Relaxed structures from a DFT study of Sn at the coincidence interface of Cu(111) with Al-terminated α-Al2O3(0001)

They can include metastable forms and reference structures, such as a clean host or a free molecule. Learned potentials proposed many of the starting structures, and made any amorphous part.

A slab (Al32Cu95O48Sn), relaxed in r2SCAN with the first 29 atoms held:
176
Lattice="8.8491 2.1896 0 -6.3208 6.5688 0 0 0 36.88" pbc="T T F"
O 0.33 1.472 13.375
O -2.054 2.278 13.415
O 4.767 2.576 13.393
O 2.378 3.343 13.393
O -0.175 3.919 13.4
O -2.837 4.761 13.4
O 4.237 5.027 13.393
O -5.208 5.547 13.375
O 1.584 5.838 13.415
O -0.777 6.645 13.4
O -3.318 7.209 13.415
O 1.09 8.306 13.375
Al 1.89 1.812 13.943
Al 6.336 2.918 13.943
Al -1.263 5.108 13.944
Al 3.155 6.215 13.943
Cu -2.489 2.88 16.008
Cu 0.013 2.957 16.011
Cu -3.764 5.079 16.011
Cu 1.28 5.161 16.008
Cu -2.579 7.284 16.008
Cu -0.038 7.289 16.011
Cu 1.235 0.764 16.216
Cu 2.517 2.939 16.158
Cu 5.047 2.898 16.158
Cu 7.571 2.875 16.216
Cu 3.818 5.109 16.158
Cu 2.575 7.307 16.216
Cu -1.263 5.108 16.338
Sn 0.923 6.961 5.059
Al 1.306 4.331 6.17
Al -3.163 3.291 6.44
Al 4.363 1.121 6.565
O 3.301 2.363 6.729
O -1.565 3.665 6.709
O 5.188 3.922 6.738
O -4.276 4.484 6.748
O 0.228 5.59 6.749
O -2.339 6.089 6.714
O -0.3 7.982 6.715
O -1.087 1.172 6.799
O 0.774 2.871 6.787
O 2.818 4.744 6.802
O -4.716 6.943 6.798
O 2.038 7.262 6.792
Al 0.051 0.059 7.427
Al 1.907 1.87 7.691
Al 6.312 2.958 7.689
Al -1.252 5.097 7.708
Al 3.177 6.172 7.72
Al -0.655 2.593 7.9
Al -3.752 5.858 7.9
Al 3.777 3.67 7.965
Al 0.635 6.884 8.088
O 3.493 7.67 8.839
O 0.462 1.411 8.881
O 7.388 1.891 8.893
O 4.957 2.557 8.917
O -0.285 4.09 8.948
O -2.656 4.781 8.94
O 2.914 0.81 8.95
O 2.292 3.175 8.987
O 6.705 4.3 8.964
O 4.142 5.197 8.977
O 1.795 5.863 9.006
O -0.872 6.484 8.951
Al 4.432 1.098 9.911
Al -3.159 3.307 9.894
Al 1.249 4.354 9.897
Al 0.007 0.006 10.015
Al 1.94 1.832 10.327
Al 6.303 2.96 10.33
Al -1.269 5.103 10.332
Al 3.146 6.155 10.361
O -0.986 1.035 11.185
O 3.473 2.132 11.192
O 0.842 2.994 11.162
O -1.783 3.613 11.188
O 5.265 4.127 11.185
O -4.145 4.343 11.161
O 2.639 4.68 11.202
O 0.288 5.41 11.183
O -2.297 6.305 11.188
O -4.923 6.907 11.177
O 2.131 7.388 11.185
O -0.487 7.995 11.153
Al -0.637 2.559 12.248
Al -3.782 5.843 12.249
Al 0.632 6.925 12.249
Al 3.794 3.647 12.266
Al 0.002 0 12.505
Al 4.436 1.1 12.484
Al 1.265 4.366 12.481
Al 5.68 5.478 12.481
Cu -1.249 2.211 18.151
Cu 1.247 2.202 18.198
Cu 3.78 2.179 18.164
Cu 6.316 2.161 18.198
Cu -2.557 4.338 18.192
Cu 0.046 4.368 18.193
Cu 2.532 4.389 18.165
Cu 5.068 4.364 18.166
Cu -3.776 6.538 18.15
Cu -1.28 6.606 18.195
Cu 1.236 6.563 18.151
Cu 3.816 6.571 18.198
Cu 2.529 8.754 18.236
Cu 2.522 1.439 20.219
Cu -1.261 3.642 20.233
Cu 3.791 3.637 20.232
Cu 6.329 3.638 20.221
Cu -2.53 5.821 20.233
Cu -0.008 5.829 20.235
Cu 2.521 5.834 20.221
Cu -0.004 1.455 20.256
Cu 5.046 1.458 20.252
Cu 1.275 3.639 20.251
Cu -5.052 5.825 20.255
Cu 5.05 5.815 20.251
Cu 1.258 8.012 20.255
Cu 1.259 0.716 22.311
Cu -2.53 2.902 22.299
Cu -0.005 2.911 22.304
Cu 2.526 2.898 22.3
Cu 5.054 2.91 22.301
Cu 7.577 2.906 22.312
Cu -3.794 5.09 22.305
Cu -1.271 5.094 22.311
Cu 1.257 5.1 22.301
Cu 3.78 5.095 22.299
Cu -2.539 7.28 22.3
Cu -0.011 7.282 22.305
Cu 2.522 7.282 22.311
Cu -1.268 2.174 24.372
Cu 1.251 2.175 24.368
Cu 3.787 2.171 24.359
Cu 6.309 2.167 24.368
Cu -2.537 4.358 24.374
Cu -0.008 4.364 24.374
Cu 2.516 4.358 24.36
Cu 5.044 4.366 24.36
Cu -3.805 6.544 24.373
Cu -1.279 6.551 24.375
Cu 1.249 6.556 24.374
Cu 3.786 6.552 24.369
Cu 2.518 8.74 24.376
Cu -0.009 1.433 26.447
Cu 2.516 1.435 26.408
Cu 5.047 1.43 26.434
Cu -1.27 3.62 26.436
Cu 1.246 3.622 26.434
Cu 3.78 3.623 26.421
Cu 6.307 3.624 26.409
Cu -5.074 5.812 26.447
Cu -2.548 5.809 26.434
Cu -0.014 5.822 26.434
Cu 2.516 5.813 26.409
Cu 5.046 5.819 26.436
Cu 1.252 8.007 26.447
Cu 1.239 0.694 28.505
Cu 5.051 2.847 28.458
Cu -2.525 2.92 28.474
Cu -0.032 2.88 28.525
Cu 2.474 2.906 28.459
Cu 7.585 2.884 28.505
Cu -3.806 5.102 28.523
Cu -1.278 5.08 28.474
Cu 1.216 5.079 28.47
Cu 3.814 5.107 28.458
Cu -2.524 7.24 28.473
Cu 0.007 7.259 28.524
Cu 2.515 7.282 28.507
Cu 2.596 1.492 30.348
Cu 6.213 3.659 30.347
Cu 2.524 5.7 30.346
Cu 3.781 3.617 30.388

A slab (Al32Cu94O48Sn), relaxed in r2SCAN with the first 29 atoms held:
175
Lattice="8.8491 2.1896 0 -6.3208 6.5688 0 0 0 36.88" pbc="T T F"
O 0.33 1.472 13.375
O -2.054 2.278 13.415
O 4.767 2.576 13.393
O 2.378 3.343 13.393
O -0.175 3.919 13.4
O -2.837 4.761 13.4
O 4.237 5.027 13.393
O -5.208 5.547 13.375
O 1.584 5.838 13.415
O -0.777 6.645 13.4
O -3.318 7.209 13.415
O 1.09 8.306 13.375
Al 1.89 1.812 13.943
Al 6.336 2.918 13.943
Al -1.263 5.108 13.944
Al 3.155 6.215 13.943
Cu -2.489 2.88 16.008
Cu 0.013 2.957 16.011
Cu -3.764 5.079 16.011
Cu 1.28 5.161 16.008
Cu -2.579 7.284 16.008
Cu -0.038 7.289 16.011
Cu 1.235 0.764 16.216
Cu 2.517 2.939 16.158
Cu 5.047 2.898 16.158
Cu 7.571 2.875 16.216
Cu 3.818 5.109 16.158
Cu 2.575 7.307 16.216
Cu -1.263 5.108 16.338
Al -3.159 3.284 6.5
Al 1.266 4.379 6.5
Al -6.319 6.568 6.5
Al -1.895 7.663 6.5
O -1.109 1.205 6.766
O 3.316 2.3 6.766
O 0.777 2.815 6.766
O -1.56 3.643 6.767
O 5.201 3.909 6.766
O -4.268 4.489 6.766
O 2.864 4.737 6.766
O 0.155 5.583 6.767
O -2.383 6.099 6.767
O -4.721 6.927 6.766
O 2.041 7.194 6.766
O -0.297 8.021 6.766
Al 1.898 1.824 7.718
Al 6.322 2.919 7.717
Al -1.263 5.108 7.72
Al 3.162 6.203 7.717
Al -0.631 2.554 7.954
Al 3.794 3.649 7.954
Al -3.791 5.838 7.954
Al 0.633 6.933 7.954
O 2.886 0.793 8.974
O 0.511 1.485 8.972
O 7.309 1.888 8.972
O 4.935 2.58 8.975
O 2.298 3.195 8.975
O -0.276 4.077 8.976
O 6.721 4.29 8.974
O -2.649 4.77 8.976
O 4.149 5.171 8.975
O 1.775 5.863 8.974
O -0.863 6.478 8.976
O 3.561 7.573 8.972
Al -3.159 3.284 9.879
Al 1.265 4.378 9.879
Al -6.319 6.568 9.873
Al -1.894 7.663 9.879
Al 1.899 1.825 10.303
Al 6.32 2.919 10.303
Al -1.263 5.108 10.305
Al 3.162 6.201 10.303
O -0.982 1.035 11.194
O 3.445 2.126 11.203
O 0.86 3.013 11.196
O -1.776 3.619 11.204
O 5.287 4.108 11.203
O -4.139 4.317 11.196
O 2.65 4.712 11.203
O 0.284 5.409 11.204
O -2.297 6.297 11.204
O -4.931 6.902 11.194
O 2.124 7.388 11.194
O -0.51 7.995 11.196
Al -0.633 2.554 12.204
Al 3.794 3.649 12.213
Al -3.79 5.84 12.204
Al 0.634 6.931 12.204
Al -6.319 6.568 12.437
Al 4.433 1.099 12.451
Al 1.267 4.37 12.451
Al 5.682 5.476 12.451
Cu -1.251 2.212 18.145
Cu -3.778 6.539 18.142
Cu 1.232 6.565 18.142
Cu 1.246 2.203 18.185
Cu 3.775 2.178 18.158
Cu 6.313 2.163 18.184
Cu -2.558 4.338 18.184
Cu 0.045 4.369 18.187
Cu 2.529 4.393 18.158
Cu 5.068 4.364 18.158
Cu -1.283 6.608 18.186
Cu 3.815 6.57 18.183
Cu 2.527 8.754 18.234
Cu 2.519 1.441 20.213
Cu -0.006 1.458 20.249
Cu 5.046 1.461 20.245
Cu -1.264 3.647 20.227
Cu 1.271 3.639 20.242
Cu 3.787 3.64 20.217
Cu 6.326 3.64 20.215
Cu -5.053 5.827 20.244
Cu -2.53 5.823 20.224
Cu -0.012 5.833 20.225
Cu 2.519 5.84 20.211
Cu 5.045 5.817 20.239
Cu 1.251 8.017 20.247
Cu 1.256 0.716 22.303
Cu -2.533 2.909 22.29
Cu -0.01 2.914 22.3
Cu 2.521 2.899 22.289
Cu 5.048 2.913 22.29
Cu 7.573 2.911 22.308
Cu -3.795 5.093 22.293
Cu -1.272 5.101 22.308
Cu 1.252 5.104 22.282
Cu 3.778 5.096 22.285
Cu -2.539 7.282 22.288
Cu -0.015 7.285 22.305
Cu 2.517 7.288 22.299
Cu 3.78 2.168 24.349
Cu 2.508 4.361 24.335
Cu 5.044 4.365 24.348
Cu 3.781 6.551 24.343
Cu -1.278 2.183 24.375
Cu 1.245 2.176 24.36
Cu 6.296 2.174 24.366
Cu -2.534 4.364 24.372
Cu -0.009 4.371 24.366
Cu -3.799 6.541 24.36
Cu -1.283 6.556 24.383
Cu 1.246 6.555 24.365
Cu 2.511 8.747 24.37
Cu 2.504 1.418 26.392
Cu 5.015 1.44 26.446
Cu -0.02 1.452 26.438
Cu 1.247 3.643 26.42
Cu 3.777 3.626 26.383
Cu 6.304 3.631 26.416
Cu -5.069 5.805 26.401
Cu -0.018 5.825 26.45
Cu 2.507 5.816 26.395
Cu 5.053 5.822 26.403
Cu 1.23 8.024 26.418
Cu -1.253 3.648 26.457
Cu -2.543 5.806 26.468
Cu 2.532 2.856 28.384
Cu 3.772 5.075 28.392
Cu 2.46 7.312 28.424
Cu 1.217 0.64 28.458
Cu -2.506 2.874 28.454
Cu 5.052 2.896 28.493
Cu 7.558 2.911 28.513
Cu -3.864 5.077 28.534
Cu 1.282 5.118 28.528
Cu -2.594 7.305 28.526
Cu -0.02 7.329 28.487
Cu 0.03 2.86 28.56
Sn -1.283 5.103 29.084
Cu 1.489 2.051 30.34
Cu 2.634 4.168 30.382
Cu 5.024 4.491 30.353
Cu 3.53 6.423 30.35

A slab (Al32Cu95O48), relaxed in r2SCAN with the first 29 atoms held:
175
Lattice="8.8491 2.1896 0 -6.3208 6.5688 0 0 0 36.88" pbc="T T F"
O 0.33 1.472 13.375
O -2.054 2.278 13.415
O 4.767 2.576 13.393
O 2.378 3.343 13.393
O -0.175 3.919 13.4
O -2.837 4.761 13.4
O 4.237 5.027 13.393
O -5.208 5.547 13.375
O 1.584 5.838 13.415
O -0.777 6.645 13.4
O -3.318 7.209 13.415
O 1.09 8.306 13.375
Al 1.89 1.812 13.943
Al 6.336 2.918 13.943
Al -1.263 5.108 13.944
Al 3.155 6.215 13.943
Cu -2.489 2.88 16.008
Cu 0.013 2.957 16.011
Cu -3.764 5.079 16.011
Cu 1.28 5.161 16.008
Cu -2.579 7.284 16.008
Cu -0.038 7.289 16.011
Cu 1.235 0.764 16.216
Cu 2.517 2.939 16.158
Cu 5.047 2.898 16.158
Cu 7.571 2.875 16.216
Cu 3.818 5.109 16.158
Cu 2.575 7.307 16.216
Cu -1.263 5.108 16.338
Al -3.159 3.284 6.5
Al 1.265 4.379 6.5
Al -6.319 6.568 6.5
Al -1.895 7.663 6.5
O -1.109 1.205 6.766
O 3.316 2.299 6.766
O 0.777 2.815 6.766
O -1.56 3.643 6.767
O 5.201 3.909 6.766
O -4.268 4.489 6.766
O 2.864 4.737 6.766
O 0.155 5.583 6.767
O -2.383 6.099 6.767
O -4.721 6.927 6.766
O 2.041 7.194 6.766
O -0.297 8.021 6.766
Al 1.898 1.824 7.717
Al 6.322 2.919 7.718
Al -1.263 5.108 7.72
Al 3.162 6.203 7.717
Al -0.631 2.554 7.954
Al 3.794 3.649 7.954
Al -3.791 5.838 7.954
Al 0.633 6.933 7.954
O 2.886 0.793 8.974
O 0.511 1.485 8.972
O 7.309 1.888 8.972
O 4.935 2.58 8.975
O 2.298 3.195 8.975
O -0.276 4.077 8.976
O 6.721 4.29 8.974
O -2.649 4.77 8.976
O 4.149 5.171 8.975
O 1.775 5.863 8.974
O -0.863 6.478 8.976
O 3.561 7.573 8.972
Al -3.159 3.284 9.879
Al 1.265 4.378 9.879
Al -6.319 6.568 9.873
Al -1.894 7.663 9.879
Al 1.899 1.825 10.303
Al 6.32 2.919 10.303
Al -1.263 5.108 10.305
Al 3.162 6.201 10.303
O -0.982 1.035 11.194
O 3.445 2.126 11.203
O 0.86 3.013 11.196
O -1.776 3.619 11.204
O 5.287 4.108 11.203
O -4.139 4.317 11.196
O 2.65 4.712 11.203
O 0.284 5.409 11.204
O -2.297 6.297 11.204
O -4.931 6.902 11.194
O 2.124 7.388 11.194
O -0.51 7.995 11.196
Al -0.633 2.554 12.204
Al 3.794 3.649 12.213
Al -3.79 5.84 12.204
Al 0.634 6.931 12.204
Al -6.319 6.568 12.437
Al 4.432 1.099 12.451
Al 1.267 4.37 12.451
Al 5.682 5.476 12.451
Cu -1.25 2.212 18.144
Cu -3.776 6.539 18.142
Cu 1.234 6.564 18.142
Cu 1.248 2.203 18.186
Cu 3.777 2.178 18.159
Cu 6.315 2.163 18.185
Cu -2.558 4.338 18.184
Cu 0.047 4.368 18.185
Cu 2.531 4.393 18.159
Cu 5.07 4.364 18.16
Cu -1.281 6.609 18.185
Cu 3.816 6.571 18.183
Cu 2.529 8.755 18.235
Cu 2.521 1.44 20.215
Cu -0.005 1.458 20.248
Cu 5.046 1.46 20.246
Cu -1.262 3.646 20.225
Cu 1.274 3.64 20.243
Cu 3.789 3.638 20.219
Cu 6.328 3.638 20.217
Cu -5.051 5.826 20.244
Cu -2.529 5.823 20.223
Cu -0.009 5.832 20.224
Cu 2.522 5.839 20.213
Cu 5.049 5.817 20.24
Cu 1.253 8.014 20.245
Cu 1.256 0.717 22.302
Cu -2.532 2.905 22.288
Cu -0.007 2.915 22.299
Cu 2.524 2.901 22.292
Cu 5.049 2.911 22.294
Cu 7.575 2.908 22.306
Cu -3.795 5.093 22.295
Cu -1.271 5.1 22.3
Cu 1.256 5.105 22.285
Cu 3.781 5.096 22.287
Cu -2.54 7.282 22.293
Cu -0.013 7.285 22.306
Cu 2.519 7.289 22.299
Cu 2.514 4.366 24.341
Cu 3.779 6.556 24.348
Cu -1.273 2.177 24.365
Cu 1.249 2.177 24.361
Cu 3.779 2.171 24.357
Cu 6.302 2.176 24.369
Cu -2.534 4.364 24.358
Cu -0.004 4.375 24.359
Cu 5.045 4.365 24.35
Cu -3.807 6.548 24.362
Cu -1.281 6.556 24.376
Cu 1.251 6.561 24.371
Cu 2.514 8.747 24.374
Cu -0.013 1.439 26.446
Cu 2.503 1.425 26.412
Cu 5.028 1.443 26.435
Cu -1.261 3.635 26.415
Cu 1.255 3.636 26.413
Cu 3.775 3.626 26.401
Cu 6.308 3.634 26.422
Cu -5.076 5.813 26.428
Cu -2.551 5.813 26.43
Cu -0.006 5.824 26.436
Cu 2.509 5.817 26.408
Cu 5.045 5.823 26.392
Cu 1.239 8.028 26.436
Cu -2.5 2.921 28.441
Cu 2.529 2.85 28.43
Cu 3.782 5.093 28.401
Cu 1.236 0.66 28.526
Cu -0.028 2.916 28.479
Cu 5.057 2.88 28.49
Cu 7.559 2.923 28.541
Cu -3.795 5.093 28.5
Cu -1.277 5.104 28.465
Cu 1.231 5.099 28.519
Cu -2.547 7.263 28.482
Cu -0.029 7.285 28.477
Cu 2.466 7.307 28.46
Cu 1.271 2.257 30.344
Cu 5.055 4.469 30.336
Cu 3.668 6.478 30.348
Cu 2.632 4.26 30.379

A slab (Al32Cu94O48Sn), relaxed in r2SCAN with the first 29 atoms held:
175
Lattice="8.8491 2.1896 0 -6.3208 6.5688 0 0 0 36.88" pbc="T T F"
O 0.33 1.472 13.375
O -2.054 2.278 13.415
O 4.767 2.576 13.393
O 2.378 3.343 13.393
O -0.175 3.919 13.4
O -2.837 4.761 13.4
O 4.237 5.027 13.393
O -5.208 5.547 13.375
O 1.584 5.838 13.415
O -0.777 6.645 13.4
O -3.318 7.209 13.415
O 1.09 8.306 13.375
Al 1.89 1.812 13.943
Al 6.336 2.918 13.943
Al -1.263 5.108 13.944
Al 3.155 6.215 13.943
Cu -2.489 2.88 16.008
Cu 0.013 2.957 16.011
Cu -3.764 5.079 16.011
Cu 1.28 5.161 16.008
Cu -2.579 7.284 16.008
Cu -0.038 7.289 16.011
Cu 1.235 0.764 16.216
Cu 2.517 2.939 16.158
Cu 5.047 2.898 16.158
Cu 7.571 2.875 16.216
Cu 3.818 5.109 16.158
Cu 2.575 7.307 16.216
Cu -1.263 5.108 16.338
Al -3.159 3.283 6.499
Al 1.266 4.379 6.499
Al -6.319 6.568 6.5
Al -1.895 7.663 6.499
O -1.109 1.205 6.765
O 3.316 2.3 6.766
O 0.777 2.816 6.766
O -1.56 3.643 6.767
O 5.201 3.909 6.766
O -4.268 4.489 6.766
O 2.865 4.737 6.766
O 0.155 5.583 6.767
O -2.383 6.099 6.767
O -4.72 6.927 6.765
O 2.041 7.193 6.765
O -0.297 8.021 6.766
Al 1.898 1.824 7.717
Al 6.322 2.919 7.717
Al -1.263 5.108 7.719
Al 3.162 6.203 7.717
Al -0.631 2.554 7.953
Al 3.794 3.649 7.954
Al -3.791 5.838 7.953
Al 0.633 6.933 7.954
O 2.886 0.793 8.973
O 0.511 1.485 8.971
O 7.309 1.888 8.971
O 4.935 2.58 8.974
O 2.298 3.195 8.974
O -0.277 4.077 8.975
O 6.721 4.29 8.973
O -2.649 4.77 8.975
O 4.149 5.171 8.974
O 1.775 5.863 8.973
O -0.862 6.478 8.975
O 3.562 7.573 8.971
Al -3.159 3.284 9.878
Al 1.265 4.378 9.878
Al -6.319 6.568 9.872
Al -1.894 7.663 9.878
Al 1.899 1.825 10.302
Al 6.321 2.919 10.302
Al -1.263 5.108 10.305
Al 3.162 6.201 10.302
O -0.982 1.035 11.193
O 3.445 2.126 11.203
O 0.86 3.013 11.195
O -1.775 3.619 11.204
O 5.287 4.108 11.203
O -4.139 4.317 11.195
O 2.65 4.712 11.203
O 0.284 5.409 11.204
O -2.297 6.297 11.204
O -4.931 6.902 11.193
O 2.124 7.388 11.193
O -0.51 7.995 11.195
Al -0.633 2.554 12.204
Al 3.794 3.649 12.213
Al -3.79 5.84 12.204
Al 0.635 6.931 12.204
Al -6.319 6.568 12.437
Al 4.432 1.099 12.451
Al 1.267 4.37 12.451
Al 5.683 5.476 12.451
Cu -1.249 2.21 18.144
Cu -3.775 6.539 18.142
Cu 1.237 6.563 18.144
Cu 1.248 2.202 18.183
Cu 3.777 2.179 18.159
Cu 6.316 2.161 18.183
Cu -2.557 4.336 18.183
Cu 0.048 4.367 18.183
Cu 2.532 4.393 18.158
Cu 5.072 4.362 18.16
Cu -1.28 6.607 18.185
Cu 3.818 6.569 18.186
Cu 2.53 8.753 18.235
Cu 2.522 1.439 20.214
Cu 0.001 1.457 20.245
Cu 5.049 1.459 20.24
Cu -1.257 3.642 20.221
Cu 1.278 3.639 20.238
Cu 3.793 3.641 20.22
Cu 6.333 3.635 20.216
Cu -5.048 5.823 20.248
Cu -2.528 5.82 20.221
Cu -0.007 5.829 20.224
Cu 2.526 5.838 20.216
Cu 5.055 5.815 20.245
Cu 1.259 8.012 20.246
Cu 1.262 0.713 22.308
Cu -2.518 2.9 22.287
Cu 0.002 2.908 22.295
Cu 2.529 2.903 22.288
Cu 5.057 2.908 22.29
Cu 7.589 2.904 22.306
Cu -3.79 5.09 22.303
Cu -1.269 5.091 22.292
Cu 1.264 5.1 22.282
Cu 3.788 5.098 22.295
Cu -2.539 7.277 22.283
Cu -0.008 7.282 22.293
Cu 2.528 7.287 22.308
Cu 3.783 2.161 24.338
Cu -0.004 4.363 24.344
Cu 2.523 4.365 24.348
Cu 5.061 4.362 24.344
Cu -1.28 6.545 24.348
Cu -1.251 2.166 24.372
Cu 1.262 2.167 24.362
Cu 6.319 2.165 24.35
Cu -2.529 4.351 24.362
Cu -3.802 6.542 24.379
Cu 1.255 6.555 24.359
Cu 3.79 6.557 24.374
Cu 2.53 8.738 24.398
Cu 2.518 1.426 26.433
Cu 5.047 1.426 26.387
Cu -1.26 3.616 26.419
Cu 1.248 3.632 26.387
Cu 3.788 3.623 26.375
Cu 6.337 3.617 26.404
Cu -2.539 5.804 26.424
Cu -0.015 5.817 26.396
Cu 2.517 5.832 26.412
Cu 5.056 5.81 26.412
Cu 1.267 8.008 26.446
Cu 0.018 1.427 26.482
Cu -5.06 5.818 26.495
Cu 2.472 2.936 28.402
Cu 5.05 2.87 28.381
Cu 1.222 5.104 28.443
Cu 3.79 5.127 28.419
Cu -2.512 2.894 28.467
Cu -0.021 2.919 28.503
Cu -3.765 5.032 28.522
Cu -1.262 5.058 28.456
Cu -2.483 7.216 28.479
Cu -0.002 7.227 28.454
Cu 7.57 2.891 28.555
Cu 2.49 7.237 28.573
Sn 1.3 0.696 29.22
Cu 4.991 4.26 30.347
Cu 2.552 4.402 30.328
Cu 6.105 2.088 30.363
Cu 3.659 2.207 30.355

A slab (Al32Cu94O48Sn), relaxed in r2SCAN with the first 29 atoms held:
175
Lattice="8.8491 2.1896 0 -6.3208 6.5688 0 0 0 36.88" pbc="T T F"
O 0.33 1.472 13.375
O -2.054 2.278 13.415
O 4.767 2.576 13.393
O 2.378 3.343 13.393
O -0.175 3.919 13.4
O -2.837 4.761 13.4
O 4.237 5.027 13.393
O -5.208 5.547 13.375
O 1.584 5.838 13.415
O -0.777 6.645 13.4
O -3.318 7.209 13.415
O 1.09 8.306 13.375
Al 1.89 1.812 13.943
Al 6.336 2.918 13.943
Al -1.263 5.108 13.944
Al 3.155 6.215 13.943
Cu -2.489 2.88 16.008
Cu 0.013 2.957 16.011
Cu -3.764 5.079 16.011
Cu 1.28 5.161 16.008
Cu -2.579 7.284 16.008
Cu -0.038 7.289 16.011
Cu 1.235 0.764 16.216
Cu 2.517 2.939 16.158
Cu 5.047 2.898 16.158
Cu 7.571 2.875 16.216
Cu 3.818 5.109 16.158
Cu 2.575 7.307 16.216
Cu -1.263 5.108 16.338
Al -3.159 3.283 6.501
Al 1.266 4.379 6.5
Al -6.319 6.568 6.5
Al -1.895 7.663 6.501
O -1.108 1.205 6.767
O 3.316 2.299 6.767
O 0.777 2.816 6.767
O -1.56 3.643 6.768
O 5.201 3.909 6.767
O -4.268 4.488 6.767
O 2.864 4.737 6.767
O 0.156 5.583 6.768
O -2.383 6.099 6.768
O -4.721 6.927 6.767
O 2.041 7.194 6.766
O -0.297 8.021 6.767
Al 1.898 1.824 7.718
Al 6.322 2.919 7.718
Al -1.263 5.108 7.72
Al 3.162 6.203 7.718
Al -0.631 2.554 7.955
Al 3.794 3.649 7.955
Al -3.791 5.838 7.955
Al 0.634 6.933 7.955
O 2.886 0.793 8.975
O 0.511 1.485 8.972
O 7.309 1.888 8.972
O 4.935 2.58 8.975
O 2.298 3.195 8.975
O -0.276 4.077 8.976
O 6.721 4.29 8.975
O -2.649 4.77 8.976
O 4.149 5.171 8.975
O 1.775 5.863 8.975
O -0.863 6.478 8.976
O 3.562 7.573 8.972
Al -3.159 3.284 9.879
Al 1.265 4.378 9.879
Al -6.319 6.568 9.873
Al -1.894 7.663 9.879
Al 1.899 1.825 10.303
Al 6.32 2.919 10.303
Al -1.263 5.108 10.306
Al 3.163 6.201 10.303
O -0.982 1.035 11.194
O 3.445 2.126 11.204
O 0.86 3.013 11.196
O -1.775 3.619 11.205
O 5.287 4.108 11.204
O -4.139 4.317 11.196
O 2.65 4.712 11.204
O 0.284 5.409 11.205
O -2.297 6.297 11.205
O -4.931 6.902 11.194
O 2.124 7.388 11.194
O -0.51 7.995 11.196
Al -0.633 2.554 12.204
Al 3.794 3.649 12.213
Al -3.79 5.84 12.204
Al 0.634 6.931 12.204
Al -6.319 6.568 12.437
Al 4.433 1.099 12.451
Al 1.266 4.37 12.451
Al 5.683 5.476 12.451
Cu -1.25 2.213 18.143
Cu -3.776 6.539 18.142
Cu 1.233 6.563 18.141
Cu 1.247 2.203 18.185
Cu 3.776 2.178 18.158
Cu 6.314 2.163 18.185
Cu -2.559 4.338 18.184
Cu 0.046 4.368 18.185
Cu 2.53 4.393 18.16
Cu 5.069 4.363 18.158
Cu -1.282 6.608 18.186
Cu 3.815 6.571 18.185
Cu 2.527 8.754 18.234
Cu 2.52 1.44 20.214
Cu -0.005 1.457 20.247
Cu 5.045 1.461 20.242
Cu -1.261 3.646 20.224
Cu 1.273 3.64 20.242
Cu 3.789 3.638 20.219
Cu 6.327 3.64 20.213
Cu -5.051 5.827 20.245
Cu -2.529 5.822 20.225
Cu -0.009 5.831 20.226
Cu 2.52 5.84 20.216
Cu 5.047 5.817 20.24
Cu 1.254 8.014 20.245
Cu 1.257 0.718 22.307
Cu -2.529 2.908 22.287
Cu -0.005 2.914 22.299
Cu 2.523 2.899 22.292
Cu 5.052 2.912 22.289
Cu 7.576 2.909 22.301
Cu -3.795 5.092 22.294
Cu -1.269 5.096 22.305
Cu 1.255 5.102 22.289
Cu 3.777 5.096 22.287
Cu -2.54 7.28 22.29
Cu -0.015 7.285 22.297
Cu 2.52 7.29 22.303
Cu 3.786 2.169 24.348
Cu 2.511 4.357 24.345
Cu 5.046 4.367 24.34
Cu -1.269 2.176 24.364
Cu 1.248 2.176 24.368
Cu 6.305 2.171 24.359
Cu -2.536 4.363 24.363
Cu -0.006 4.366 24.371
Cu -3.804 6.543 24.366
Cu -1.281 6.551 24.372
Cu 1.246 6.559 24.36
Cu 3.78 6.553 24.353
Cu 2.513 8.75 24.375
Cu 2.516 1.437 26.398
Cu 5.043 1.431 26.428
Cu -1.264 3.626 26.425
Cu 1.239 3.63 26.444
Cu 3.786 3.631 26.389
Cu 6.311 3.629 26.4
Cu -5.079 5.816 26.422
Cu -2.546 5.813 26.444
Cu -0.013 5.82 26.432
Cu 2.505 5.809 26.396
Cu 5.044 5.828 26.403
Cu 1.249 8.01 26.424
Cu -0.011 1.462 26.466
Cu -2.561 2.937 28.427
Cu 2.523 2.916 28.411
Cu 3.81 5.104 28.421
Cu 1.248 0.66 28.48
Cu 5.054 2.846 28.452
Cu 7.566 2.847 28.482
Cu -3.818 5.096 28.508
Cu -1.285 5.098 28.484
Cu 1.23 5.101 28.515
Cu -2.536 7.25 28.501
Cu -0.007 7.26 28.5
Cu 2.507 7.273 28.469
Sn -0.044 2.862 29.338
Cu 2.466 1.604 30.341
Cu 6.267 3.734 30.328
Cu 2.648 5.777 30.347
Cu 3.827 3.644 30.377
